Relaxed structures: bilayer PbSb2S4

The layers stand free in vacuum.

One layer alone (1 Pb, 4 S and 2 Sb atoms), relaxed in r2SCAN+rVV10:
7
Lattice="3.9605 0 0 -1.9803 3.4299 0 0 0 37.8" pbc="T T F"
S 0 0 20.304
Sb 1.98 1.143 21.671
S 0 2.287 23.461
Pb 0 0 25.294
S 1.98 1.143 27.128
Sb 0 2.287 28.917
S 0 0 30.286
